Relaxed structures from a DFT study of the gas-phase ligand exchange In(CH3)3 + SiH3N(CH3)2 → In(N(CH3)2)(CH3)2 + SiH3CH3

They can include metastable forms and fragments. Learned potentials proposed many of the starting structures.

A free molecule (4 C, 12 H, 1 In and 1 N atoms, singlet), relaxed in ωB97X-D3(BJ):
18
pbc="F F F"
In -0.958 0.322 0.115
C -2.02 -0.699 1.665
H -2.053 -1.779 1.45
H -1.502 -0.566 2.627
H -3.051 -0.333 1.771
C -1.499 1.884 -1.243
H -0.844 2.757 -1.093
H -2.542 2.205 -1.111
H -1.367 1.542 -2.282
C 1.86 0.218 -1.097
H 2.767 0.659 -0.631
H 1.375 1.011 -1.688
H 2.213 -0.558 -1.808
N 0.949 -0.32 -0.114
C 1.542 -1.364 0.689
H 2.431 -1.005 1.25
H 1.879 -2.224 0.074
H 0.819 -1.749 1.427

The reactants' complex (5 C, 18 H, 1 In, 1 N and 1 Si atoms, singlet), relaxed in ωB97X-D3(BJ):
26
pbc="F F F"
In 0.058 -1.141 0.598
C -1.897 -1.088 1.532
H -1.932 -0.382 2.377
H -2.693 -0.816 0.82
H -2.146 -2.087 1.928
C 1.782 -0.77 1.861
H 1.861 -1.567 2.619
H 1.699 0.184 2.408
H 2.726 -0.76 1.294
C 0.335 -2.351 -1.182
H 0.584 -3.381 -0.879
H -0.571 -2.404 -1.807
H 1.165 -1.988 -1.81
C 1.394 1.398 -0.781
H 1.984 1.427 0.146
H 1.839 0.646 -1.447
H 1.453 2.39 -1.267
N 0.004 1.026 -0.471
C -0.593 1.942 0.514
H -0.57 2.989 0.16
H -1.635 1.653 0.708
H -0.04 1.879 1.464
Si -1 0.827 -1.908
H -0.231 0.063 -2.912
H -1.328 2.174 -2.455
H -2.248 0.138 -1.513
